Relaxed surfaces of Ge3AlSb (Pnma)

Miller indices refer to the conventional cell with roughly a = 20.9 Å, b = 4.1 Å, c = 5.8 Å. A slab's termination, or an adsorbate's site, needn't be the most stable one. Unless it was free, the lattice is the bulk crystal's, which may come from another functional.

A (100) slab (4 Al, 12 Ge and 4 Sb atoms), relaxed in r2SCAN+rVV10:
20
Lattice="4.1321 0 0 0 5.8499 0 0 0 32.8599" pbc="T T F"
Sb 1.033 1.934 6.858
Al 3.099 3.357 7.617
Ge 3.099 5.202 9.236
Ge 1.033 0.748 9.271
Ge 1.033 2.27 11.216
Ge 3.099 3.68 11.207
Ge 3.099 5.256 13.096
Ge 1.033 0.786 13.193
Al 1.033 2.193 15.229
Sb 3.099 3.804 15.309
Sb 1.033 0.879 17.551
Al 3.099 5.118 17.631
Ge 3.099 3.711 19.667
Ge 1.033 2.331 19.764
Ge 3.099 5.195 21.644
Ge 1.033 0.755 21.653
Ge 1.033 2.277 23.624
Ge 3.099 3.673 23.589
Al 1.033 0.432 25.243
Sb 3.099 4.859 26.002

A (011) slab (16 Al, 48 Ge and 16 Sb atoms), relaxed in r2SCAN+rVV10:
80
Lattice="7.1621 0 0 0 20.8437 0 0 0 25.3494" pbc="T T F"
Sb 1.505 14.359 6.615
Sb 5.086 16.907 6.615
Ge 1.152 1.693 6.804
Ge 4.733 8.729 6.804
Ge 1.231 10.438 7.472
Ge 4.812 20.827 7.472
Al 6.226 14.708 7.562
Al 2.645 16.558 7.562
Al 4.973 4.015 7.716
Al 1.392 6.407 7.716
Sb 2.355 3.949 7.819
Sb 5.936 6.473 7.819
Ge 4.933 12.594 7.776
Ge 1.352 18.672 7.776
Ge 6.182 1.904 8.11
Ge 2.601 8.518 8.11
Ge 6.016 10.426 8.191
Ge 2.491 12.445 8.15
Ge 6.072 18.82 8.15
Ge 2.435 20.84 8.191
Sb 5.962 14.393 10.302
Sb 2.381 16.872 10.302
Al 2.434 4.046 10.52
Al 6.015 6.376 10.52
Ge 5.922 1.876 10.592
Ge 2.341 8.546 10.592
Ge 2.332 12.47 10.632
Ge 5.913 18.796 10.632
Ge 2.376 0.069 10.661
Ge 5.957 10.353 10.661
Al 3.49 14.561 11.268
Al 7.071 16.705 11.268
Ge 3.605 2.063 11.43
Sb 7.11 4.121 11.425
Sb 3.529 6.3 11.425
Ge 0.024 8.359 11.43
Ge 3.599 10.487 11.441
Ge 0.018 20.779 11.441
Ge 0.017 12.321 11.456
Ge 3.598 18.944 11.456
Ge 0.002 0.065 13.908
Ge 3.584 1.9 13.894
Ge 0.003 8.522 13.894
Ge 3.583 10.357 13.908
Ge 7.158 12.485 13.919
Sb 3.653 14.543 13.925
Sb 0.072 16.722 13.925
Ge 3.577 18.781 13.919
Al 0.111 4.139 14.081
Al 3.692 6.283 14.081
Ge 1.269 2.048 14.717
Ge 4.85 8.374 14.717
Ge 1.225 10.491 14.688
Ge 4.806 20.775 14.688
Ge 4.842 12.298 14.758
Al 1.167 14.468 14.829
Al 4.748 16.798 14.829
Ge 1.261 18.968 14.758
Sb 4.801 3.971 15.048
Sb 1.22 6.45 15.048
Ge 4.748 0.004 17.158
Ge 1.11 2.023 17.199
Ge 4.691 8.398 17.199
Ge 1.167 10.418 17.158
Ge 4.582 12.325 17.24
Ge 1.001 18.94 17.24
Sb 1.246 14.371 17.531
Sb 4.827 16.895 17.531
Ge 5.83 2.172 17.573
Ge 2.249 8.25 17.573
Al 5.79 14.437 17.634
Al 2.209 16.829 17.634
Al 4.537 4.286 17.787
Al 0.956 6.136 17.787
Ge 2.371 0.016 17.878
Ge 5.952 10.406 17.878
Ge 2.449 12.115 18.546
Ge 6.03 19.15 18.546
Sb 2.096 3.937 18.735
Sb 5.677 6.485 18.735

A (201) slab (24 Al, 72 Ge and 24 Sb atoms), relaxed in r2SCAN+rVV10:
120
Lattice="8.2642 0 0 0 23.9028 0 0 0 29.2395" pbc="T T F"
Sb 2.495 13.013 6.974
Sb 7.865 13.012 6.963
Ge 1.821 5.899 7.211
Ge 4.394 5.911 7.209
Sb 3.109 2.019 7.525
Sb 7.235 2.24 7.528
Ge 3.006 15.365 7.976
Ge 7.344 15.36 7.968
Al 1.114 3.606 8.177
Al 5.098 3.617 8.175
Ge 1.123 7.823 8.535
Ge 5.08 7.843 8.534
Ge 5.175 16.415 8.615
Ge 1.039 16.664 8.576
Ge 5.169 18.995 8.608
Ge 1.04 19.148 8.703
Ge 7.242 9.024 9.094
Al 7.315 11.575 9.233
Ge 3.092 9.139 9.251
Al 3.026 11.648 9.288
Al 7.228 0.613 9.626
Al 3.113 0.505 9.664
Ge 1.145 5.55 9.83
Ge 5.063 5.564 9.827
Ge 7.206 19.489 10.041
Ge 3.135 19.459 10.052
Ge 7.218 21.995 10.435
Ge 3.123 21.945 10.474
Sb 5.192 12.485 10.576
Al 1.021 15.194 10.705
Sb 1.013 12.478 10.754
Al 5.177 15.173 10.81
Ge 7.237 5.984 10.973
Ge 3.104 5.995 11.217
Sb 1.03 1.099 11.545
Ge 7.236 8.382 11.505
Sb 5.178 1.12 11.558
Ge 3.102 8.405 11.597
Ge 1.031 22.345 11.768
Ge 5.177 22.373 11.8
Sb 3.072 15.972 12.184
Sb 7.26 16.008 12.191
Ge 3.107 18.65 12.443
Ge 7.229 18.678 12.435
Ge 1.026 8.978 12.783
Ge 5.181 8.992 12.775
Al 3.099 1.904 13.091
Al 7.242 1.903 13.114
Ge 1.024 11.402 13.142
Ge 5.182 11.431 13.051
Sb 7.233 4.557 13.198
Sb 3.107 4.538 13.375
Ge 1.035 19.117 13.782
Ge 5.169 19.113 13.803
Ge 1.033 21.555 14.049
Ge 5.173 21.552 14.066
Ge 3.104 12.174 14.224
Ge 7.233 12.208 14.231
Al 3.054 14.644 14.49
Al 7.281 14.67 14.491
Al 0.991 5.36 14.694
Al 5.217 5.386 14.694
Ge 1.039 7.822 14.954
Ge 5.167 7.855 14.962
Ge 3.099 22.381 15.118
Ge 7.238 22.378 15.135
Ge 3.103 0.918 15.381
Ge 7.236 0.913 15.403
Sb 5.164 15.491 15.808
Ge 7.248 8.628 16.043
Sb 1.038 15.473 15.987
Ge 3.09 8.6 16.134
Al 1.031 18.127 16.071
Al 5.173 18.125 16.091
Ge 3.091 11.038 16.411
Ge 7.246 11.052 16.403
Ge 1.042 1.352 16.748
Ge 5.165 1.381 16.741
Sb 1.01 4.023 16.993
Sb 5.198 4.058 17
Ge 3.095 21.559 17.383
Ge 7.24 21.587 17.416
Ge 5.17 11.625 17.588
Sb 3.095 18.909 17.626
Sb 7.241 18.931 17.638
Ge 1.035 11.648 17.68
Ge 5.168 14.036 17.968
Ge 1.034 14.047 18.212
Al 3.092 4.858 18.375
Sb 7.26 7.553 18.431
Al 7.248 4.837 18.479
Sb 3.081 7.546 18.609
Ge 1.054 21.938 18.748
Ge 5.149 21.988 18.71
Ge 1.067 0.54 19.142
Ge 5.137 0.572 19.131
Ge 3.208 14.467 19.358
Ge 7.126 14.482 19.355
Al 5.159 19.525 19.52
Al 1.043 19.417 19.556
Al 5.246 8.384 19.897
Ge 5.179 10.893 19.935
Al 0.957 8.457 19.952
Ge 1.03 11.008 20.092
Ge 7.232 0.884 20.48
Ge 3.103 1.036 20.575
Ge 7.235 3.367 20.609
Ge 3.098 3.615 20.569
Ge 3.192 12.189 20.652
Ge 7.148 12.209 20.651
Al 3.174 16.415 21.009
Al 7.157 16.426 21.007
Ge 0.93 4.67 21.217
Ge 5.268 4.666 21.208
Sb 1.036 17.792 21.655
Sb 5.162 18.014 21.66
Ge 3.877 14.121 21.976
Ge 6.45 14.133 21.974
Sb 0.408 7.019 22.222
Sb 5.778 7.018 22.211

A (111) slab (16 Al, 48 Ge and 16 Sb atoms), relaxed in r2SCAN+rVV10 with the first 29 atoms held:
80
Lattice="7.1621 0 0 2.384 21.1152 0 0 0 27.4032" pbc="T T F"
Ge 2.399 10.972 11.408
Ge 7.167 6.906 11.599
Sb 6.059 13.024 11.797
Ge 3.615 8.891 11.941
Sb 2.478 15.259 12.159
Ge 7.242 10.703 12.268
Ge 5.98 17.328 12.437
Al 3.55 12.849 12.536
Ge 2.37 19.32 12.739
Al 7.131 15.192 12.915
Ge 3.521 0.027 13.001
Ge 3.661 17.312 13.338
Al 7.213 2.147 13.424
Ge 7.196 19.135 13.6
Al 3.632 4.49 13.803
Ge 1.202 0.011 13.902
Ge 7.102 6.636 14.071
Sb 4.704 2.08 14.18
Ge 3.567 8.448 14.398
Sb 1.123 4.315 14.542
Ge 7.177 10.433 14.74
Ge 4.783 6.367 14.931
Sb 3.675 12.484 15.129
Ge 1.231 8.352 15.273
Sb 7.256 14.719 15.491
Ge 4.858 10.164 15.599
Ge 3.596 16.788 15.769
Al 8.329 12.309 15.868
Ge 7.148 18.78 16.071
Sb 1.96 2.84 7.304
Ge 1.233 9.654 7.467
Sb 5.735 5.326 7.616
Al 1.259 5.364 7.718
Sb 8.601 13.605 8.03
Ge 6.512 2.296 8.126
Ge 4.74 7.694 8.116
Ge 2.297 7.563 8.35
Sb 5.02 15.987 8.414
Ge 6.179 9.597 8.718
Ge 4.828 11.647 8.768
Ge 2.391 11.318 8.963
Al 6.193 13.719 9.119
Ge 4.889 19.897 9.079
Al 2.613 15.548 9.437
Ge 8.453 17.67 9.711
Ge 5.974 0.475 9.773
Al 2.559 2.667 9.903
Ge 6.007 17.857 10.017
Al 6.046 5.094 10.323
Ge 2.664 19.63 10.279
Ge 3.599 0.493 10.557
Ge 2.341 7.136 10.806
Sb 7.22 2.725 10.852
Ge 5.944 8.971 11.131
Sb 3.566 4.821 11.182
Al 4.739 14.649 16.327
Ge 3.576 20.667 16.297
Ge 8.437 16.786 16.632
Al 4.852 1.661 16.811
Ge 4.8 18.622 16.839
Ge 8.449 20.546 17.236
Al 1.04 3.73 17.256
Ge 4.762 5.851 17.394
Ge 1.258 7.986 17.731
Sb 2.375 1.382 17.804
Ge 2.347 5.786 17.78
Ge 4.604 9.858 18.067
Ge 5.987 7.836 18.157
Sb 5.82 3.616 18.407
Sb 8.412 11.982 18.567
Al 5.8 11.933 18.744
Sb 4.791 14.371 19.028
Al 2.168 14.444 19.143
Ge 8.088 16.608 19.096
Ge 2.433 9.58 19.319
Ge 4.62 18.484 19.296
Al 5.977 20.568 19.383
Ge 2.15 18.742 19.539
Ge 8.444 21.013 19.79
Ge 5.894 16.544 20.351
